Relaxed surfaces of Nb5Al2C3 (R-3m)

Miller indices refer to the conventional cell with roughly a = 3.1 Å, c = 49.5 Å. A slab's termination, or an adsorbate's site, needn't be the most stable one. Unless it was free, the lattice is the bulk crystal's, which may come from another functional.

A (10-14) slab (8 Al, 12 C and 20 Nb atoms), relaxed in r2SCAN:
40
Lattice="3.1101 0 0 0 16.9593 0 0 0 27.2739" pbc="T T F"
Nb 0 1.093 7.615
C 1.555 -0.001 8.433
Al 0 3.713 8.85
Nb 1.555 6.032 9.254
C 0 7.471 9.572
Nb 0 16.001 9.737
Nb 1.555 1.627 10.041
Nb 1.555 8.735 10.342
C 1.555 14.759 10.721
Al 0 11.129 10.813
C 0 0.575 11.174
Al 1.555 4.131 11.369
Nb 0 6.511 11.722
Nb 0 13.802 11.823
C 1.555 7.946 12.317
Nb 1.555 16.442 12.348
Nb 0 2.114 12.698
Nb 0 9.315 12.992
Al 1.555 11.73 13.258
C 0 15.254 13.405
C 1.555 1.135 13.869
Al 0 4.659 14.015
Nb 1.555 7.074 14.282
Nb 1.555 14.275 14.575
Nb 0 16.907 14.926
C 0 8.443 14.957
Nb 1.555 2.587 15.451
Nb 1.555 9.878 15.552
Al 0 12.258 15.905
C 1.555 15.814 16.1
Al 1.555 5.26 16.461
C 0 1.63 16.553
Nb 0 7.654 16.932
Nb 0 14.762 17.233
Nb 1.555 0.388 17.537
C 1.555 8.918 17.702
Nb 0 10.357 18.02
Al 1.555 12.676 18.424
C 0 16.39 18.841
Nb 1.555 15.296 19.659

A (0 1 -1 20) slab (12 Al, 18 C and 30 Nb atoms), relaxed in r2SCAN:
60
Lattice="3.1101 0 0 0 24.4367 0 0 0 25.2503" pbc="T T F"
Nb 0 9.628 7.484
C 1.555 11.037 7.601
Nb 0 2.31 7.848
C 0 0.321 8.109
Nb 0 12.596 8.156
Al 0 5.227 8.283
C 1.555 14.192 8.283
Nb 0 22.735 8.409
Al 0 19.093 8.478
Nb 0 15.539 8.805
Nb 1.555 7.486 9.196
C 0 9.02 9.477
Nb 1.555 0.557 9.607
Nb 1.555 10.561 9.901
Al 1.555 17.541 9.942
C 1.555 22.806 9.851
Al 1.555 3.365 10.005
C 0 12.144 10.208
Nb 1.555 20.64 10.152
Nb 1.555 13.656 10.522
Nb 0 5.534 11.106
C 1.555 7.035 11.327
Nb 0 22.975 11.379
Nb 0 8.582 11.667
Al 0 15.762 11.659
C 0 20.813 11.7
Al 0 1.397 11.881
C 1.555 10.158 12.044
Nb 0 18.664 12.03
Nb 0 11.672 12.337
Nb 1.555 3.556 12.914
C 0 5.069 13.206
Nb 1.555 21 13.22
Al 1.555 13.831 13.37
Nb 1.555 6.645 13.583
C 1.555 18.851 13.55
Al 1.555 23.902 13.591
C 0 8.192 13.923
Nb 1.555 16.689 13.871
Nb 1.555 9.694 14.144
Nb 0 1.571 14.728
C 1.555 3.084 15.042
Nb 0 19.024 15.099
Al 0 11.863 15.245
Nb 0 4.666 15.349
Al 0 22.123 15.308
C 0 16.858 15.399
Nb 0 14.67 15.644
C 1.555 6.208 15.773
Nb 0 7.741 16.055
Nb 1.555 24.125 16.445
Nb 1.555 16.929 16.841
Al 1.555 20.571 16.772
C 0 1.035 16.967
Al 1.555 10.001 16.968
Nb 1.555 2.631 17.094
C 1.555 14.906 17.141
Nb 1.555 12.918 17.403
C 0 4.191 17.649
Nb 1.555 5.599 17.767

A (0 1 -1 14) slab (10 Al, 15 C and 25 Nb atoms), relaxed in r2SCAN:
50
Lattice="3.1101 0 0 0 20.8017 0 0 0 24.8782" pbc="T T F"
Al 0 14.927 7.53
Nb 0 11.969 7.593
C 0 18.816 7.944
C 0 1.231 8.064
Nb 1.555 17.374 8.081
C 0 10.066 8.206
Nb 1.555 20.433 8.219
Nb 1.555 2.646 8.343
Nb 0 8.116 8.866
Al 0 4.974 8.975
Al 1.555 13.372 9.536
Nb 1.555 10.548 9.638
Nb 0 15.686 10.237
C 1.555 17.227 10.194
C 1.555 8.43 10.274
Nb 0 18.801 10.312
C 1.555 20.404 10.319
Nb 0 1.145 10.357
Al 1.555 3.475 11.049
Nb 1.555 6.352 10.965
Al 0 11.741 11.749
Nb 0 8.861 11.752
C 0 6.79 12.439
Nb 1.555 14.048 12.38
C 0 15.585 12.374
Nb 1.555 17.191 12.439
C 0 18.796 12.504
Nb 1.555 20.333 12.498
Al 0 1.838 13.129
Nb 0 4.718 13.126
Al 1.555 10.104 13.829
Nb 1.555 7.228 13.913
Nb 0 12.435 14.521
C 1.555 5.15 14.605
C 1.555 13.977 14.559
Nb 0 15.581 14.566
Nb 0 18.696 14.641
C 1.555 17.154 14.684
Nb 1.555 3.032 15.24
Al 1.555 0.208 15.343
Al 0 8.606 15.903
Nb 0 5.463 16.013
Nb 1.555 10.934 16.535
C 0 3.514 16.672
Nb 1.555 13.948 16.659
C 0 12.349 16.814
Nb 1.555 17.007 16.797
C 0 15.565 16.935
Nb 0 1.61 17.285
Al 0 19.455 17.348

A (0 1 -1 11) slab (10 Al, 15 C and 25 Nb atoms), relaxed in r2SCAN with the first 20 atoms held:
50
Lattice="3.1101 0 0 1.5551 19.294 0 0 0 25.4439" pbc="T T F"
Nb 3.11 12.767 10.632
Nb 1.555 17.991 10.609
Al 1.555 4.137 10.715
C 1.555 11.238 10.766
Nb 3.11 9.643 10.861
C 1.555 8.048 10.955
Al 1.555 15.149 11.006
Nb 1.555 1.295 11.112
Nb 3.11 6.519 11.09
C 3.11 18.601 12.018
Nb 1.555 11.388 12.946
Nb 3.11 16.612 12.923
Al 3.11 2.759 13.029
C 3.11 9.86 13.08
Nb 1.555 8.264 13.175
C 3.11 6.669 13.269
Al 3.11 13.77 13.32
Nb 1.555 5.14 13.403
Nb 1.555 19.211 13.426
C 1.555 17.222 14.332
C 1.555 1.935 7.51
C 3.11 12.597 8.331
Nb 1.555 0.146 8.352
Nb 1.555 14.027 8.431
Al 3.11 5.537 8.473
C 3.11 9.407 8.529
Nb 3.11 2.672 8.601
Nb 1.555 11.04 8.654
Nb 1.555 7.993 8.818
Al 3.11 16.378 8.825
C 3.11 0.726 9.675
Nb 3.11 9.986 15.233
Al 1.555 1.368 15.322
Nb 1.555 15.228 15.257
Nb 3.11 6.875 15.449
C 1.555 8.452 15.413
C 1.555 5.278 15.595
Nb 3.11 3.755 15.71
Al 1.555 12.369 15.681
Nb 3.11 17.836 15.733
C 3.11 15.859 16.682
Nb 1.555 8.515 17.531
Nb 3.11 13.883 17.521
Al 3.11 0.081 17.569
Nb 1.555 5.464 17.694
C 3.11 7.098 17.813
Nb 1.555 2.461 17.898
Al 3.11 11.021 17.874
C 3.11 3.895 18.007
Nb 1.555 16.399 18.005

A (1 0 -1 10) slab (10 Al, 15 C and 25 Nb atoms), relaxed in r2SCAN:
50
Lattice="3.1101 0 0 0 18.8502 0 0 0 26.1516" pbc="T T F"
C 0 9.302 7.417
Nb 1.555 13.843 7.981
C 1.555 1.764 8.239
Nb 0 0.289 8.333
Nb 0 11.117 8.331
Al 1.555 5.633 8.364
Nb 1.555 8.565 8.476
Nb 0 3.209 8.593
Al 1.555 16.772 8.593
C 0 13.245 9.207
C 1.555 10.423 9.655
Nb 0 15.163 10.331
Al 0 6.944 10.521
Nb 1.555 1.49 10.56
C 0 3.029 10.729
Nb 1.555 12.484 10.661
Al 0 17.945 10.887
Nb 1.555 4.534 10.958
Nb 0 9.779 11.057
C 1.555 14.469 11.672
C 0 11.704 12.074
Nb 1.555 16.393 12.711
Nb 0 2.748 12.894
Al 1.555 8.229 12.94
C 1.555 4.294 13.076
Nb 0 13.719 13.076
Al 1.555 0.359 13.212
Nb 0 5.839 13.257
Nb 1.555 11.044 13.44
C 0 15.733 14.077
C 1.555 12.969 14.48
Nb 0 17.659 15.094
Nb 1.555 4.053 15.193
Al 0 9.493 15.265
C 0 5.558 15.422
Nb 1.555 14.954 15.49
Al 0 1.643 15.63
Nb 1.555 7.097 15.592
Nb 0 12.274 15.821
C 1.555 17.014 16.496
C 0 14.192 16.945
Nb 0 5.378 17.559
Al 1.555 10.666 17.559
Nb 1.555 0.022 17.676
Al 1.555 2.954 17.788
Nb 0 8.299 17.818
Nb 0 16.32 17.821
C 1.555 6.823 17.912
Nb 1.555 13.595 18.17
C 0 18.135 18.735

A (1 0 -1 28) slab (14 Al, 21 C and 35 Nb atoms), relaxed in r2SCAN:
70
Lattice="3.1101 0 0 0 30.1112 0 0 0 24.766" pbc="T T F"
Nb 0 5.243 7.426
Al 0 9.642 7.605
C 1.555 3.793 7.714
Nb 1.555 22.971 7.891
C 1.555 20.958 7.975
Nb 1.555 14.615 8.162
C 1.555 16.605 8.191
Nb 1.555 18.8 8.223
Nb 0 2.525 8.478
Nb 1.555 7.595 8.78
Al 0 28.851 8.761
Al 1.555 11.791 8.98
C 0 6.16 9.326
C 0 23.25 9.311
Nb 0 25.401 9.282
Nb 0 21.039 9.581
Nb 0 16.665 9.653
C 0 18.822 9.651
Al 1.555 0.645 9.809
Nb 1.555 4.698 9.866
Nb 0 9.816 10.389
Al 0 13.971 10.457
C 1.555 25.538 10.732
Nb 1.555 27.727 10.69
C 1.555 8.357 10.815
Nb 1.555 23.313 10.941
Nb 1.555 18.931 11.188
C 1.555 21.079 11.174
Al 0 2.741 11.277
Nb 0 6.913 11.356
Nb 1.555 12.013 11.865
Al 1.555 16.177 12.04
Nb 0 30.014 12.066
C 0 27.841 12.229
C 0 10.558 12.383
Nb 0 25.614 12.383
C 0 23.387 12.537
Al 1.555 4.94 12.726
Nb 0 21.214 12.7
Nb 1.555 9.104 12.901
Nb 0 14.204 13.41
Al 0 18.375 13.489
C 1.555 0.038 13.592
Nb 1.555 2.186 13.578
Nb 1.555 27.915 13.825
C 1.555 12.76 13.951
C 1.555 25.69 14.034
Nb 1.555 23.501 14.076
Al 0 7.146 14.309
Nb 0 11.3 14.377
Nb 1.555 16.418 14.9
Al 1.555 20.472 14.957
C 0 2.295 15.115
Nb 0 4.451 15.113
Nb 0 0.078 15.185
C 0 14.957 15.44
Nb 0 25.826 15.484
C 0 27.978 15.455
Al 1.555 9.326 15.786
Nb 1.555 13.521 15.986
Al 0 22.377 16.005
Nb 0 18.591 16.288
Nb 1.555 2.316 16.543
C 1.555 4.511 16.575
Nb 1.555 6.502 16.604
C 1.555 0.158 16.791
Nb 1.555 28.257 16.875
C 1.555 17.324 17.052
Al 0 11.474 17.161
Nb 0 15.873 17.34

A (0 2 -2 13) slab (18 Al, 27 C and 45 Nb atoms), relaxed in r2SCAN with the first 34 atoms held:
90
Lattice="3.1101 0 0 1.5551 35.1442 0 0 0 27.7828" pbc="T T F"
C 3.11 16.881 11.738
Nb 1.555 30.338 11.717
Al 3.11 27.929 11.821
Nb 1.555 15.336 12.146
Al 3.11 2.743 12.471
Nb 1.555 0.334 12.575
C 3.11 13.79 12.554
C 1.555 6.326 12.781
Nb 1.555 22.575 12.791
Nb 3.11 25.222 12.771
Nb 1.555 12.319 12.987
C 1.555 34.006 13.008
Al 3.11 9.91 13.091
Nb 3.11 32.461 13.416
Al 1.555 19.867 13.741
Nb 3.11 17.458 13.845
C 1.555 30.915 13.824
Nb 3.11 7.202 14.041
Nb 1.555 4.555 14.061
C 3.11 23.451 14.051
C 1.555 15.987 14.279
Nb 3.11 29.443 14.258
Al 1.555 27.035 14.361
Nb 3.11 14.441 14.687
Al 1.555 1.848 15.012
C 1.555 12.896 15.094
Nb 1.555 34.583 15.115
C 3.11 5.432 15.322
Nb 3.11 21.68 15.332
Nb 1.555 24.327 15.312
Nb 3.11 11.424 15.528
C 3.11 33.111 15.549
Al 1.555 9.015 15.632
Nb 1.555 31.566 15.957
Al 3.11 4.403 7.578
Nb 1.555 2.036 7.674
C 3.11 0.607 7.823
Nb 1.555 24.229 7.922
Nb 3.11 34.279 8.433
C 1.555 32.658 8.635
Al 1.555 21.505 8.811
Nb 3.11 19.147 8.907
C 3.11 25.26 8.851
Nb 1.555 6.195 9.122
C 1.555 17.728 9.082
Nb 3.11 31.327 9.19
Al 1.555 28.851 9.35
Nb 3.11 16.263 9.703
C 1.555 14.642 9.899
Al 1.555 3.573 10.021
Nb 3.11 1.194 10.055
C 3.11 7.258 10.125
Nb 1.555 26.062 10.126
Nb 3.11 23.429 10.272
Nb 3.11 13.318 10.466
C 3.11 34.872 10.457
Al 1.555 10.831 10.624
Nb 1.555 33.346 10.913
Al 3.11 20.75 11.231
Nb 1.555 18.346 11.309
C 3.11 31.806 11.26
Nb 1.555 8.045 11.397
Nb 3.11 5.422 11.545
C 1.555 24.369 11.513
Al 3.11 18.944 16.302
Nb 1.555 16.462 16.37
C 3.11 30.027 16.387
Nb 1.555 6.355 16.566
C 1.555 22.544 16.575
Nb 3.11 3.725 16.696
Nb 1.555 28.56 16.799
C 3.11 15.123 16.921
Al 3.11 26.14 16.89
Nb 1.555 13.507 17.128
Al 3.11 0.926 17.478
Nb 3.11 33.592 17.635
C 3.11 12.043 17.755
Nb 3.11 23.441 17.843
Nb 1.555 10.623 17.935
Nb 1.555 20.839 17.882
C 1.555 4.518 17.977
Al 3.11 8.262 18.054
C 1.555 32.264 18.199
Nb 3.11 30.637 18.409
Nb 3.11 5.54 18.918
C 1.555 29.17 19.027
C 3.11 21.547 19.21
Nb 3.11 27.745 19.202
Al 1.555 25.377 19.316
Nb 1.555 22.602 20.143

A (0 1 -1 17) slab (12 Al, 18 C and 30 Nb atoms), relaxed in r2SCAN with the first 23 atoms held:
60
Lattice="3.1101 0 0 1.5551 22.5317 0 0 0 26.5726" pbc="T T F"
Nb 3.11 19.806 11.257
Nb 3.11 6.656 11.353
C 1.555 8.179 11.535
Nb 3.11 9.76 11.77
C 1.555 11.341 12.006
Nb 3.11 12.864 12.188
Nb 1.555 22.246 12.283
Al 3.11 2.577 12.479
C 1.555 20.114 12.761
Al 1.555 15.119 13.043
Nb 1.555 17.981 13.239
Nb 1.555 4.831 13.334
C 3.11 6.355 13.516
Nb 1.555 7.935 13.752
C 3.11 9.516 13.987
Nb 1.555 11.04 14.169
Nb 3.11 20.421 14.265
Al 1.555 0.752 14.46
C 3.11 18.289 14.742
Al 3.11 13.294 15.025
Nb 3.11 16.157 15.22
Nb 3.11 3.007 15.315
C 1.555 4.53 15.498
Nb 3.11 10.428 7.485
C 1.555 11.829 7.497
Nb 3.11 13.426 7.939
C 1.555 15.006 7.929
Nb 3.11 16.389 8.334
Nb 3.11 3.177 8.406
Al 3.11 6.136 8.572
C 3.11 1.216 8.832
Al 1.555 18.631 9.165
Nb 1.555 21.751 9.337
Nb 1.555 8.46 9.372
C 3.11 10.002 9.535
Nb 1.555 11.56 9.83
C 3.11 13.166 10.02
Nb 1.555 14.696 10.216
Nb 1.555 1.57 10.303
Al 1.555 4.404 10.458
C 3.11 21.941 10.771
Al 3.11 16.944 11.088
Nb 3.11 6.12 15.691
C 1.555 7.671 15.977
Nb 3.11 9.211 16.113
Nb 1.555 18.578 16.266
Al 1.555 21.653 16.335
C 1.555 16.442 16.735
Al 1.555 11.453 17.039
Nb 1.555 1.276 17.217
Nb 1.555 14.29 17.198
C 3.11 2.665 17.592
Nb 1.555 4.276 17.598
Al 3.11 20.166 17.888
C 3.11 5.853 18.04
Nb 1.555 7.305 18.065
Nb 3.11 16.643 18.169
C 3.11 14.652 18.662
Al 3.11 9.697 18.871
Nb 3.11 12.692 19.094
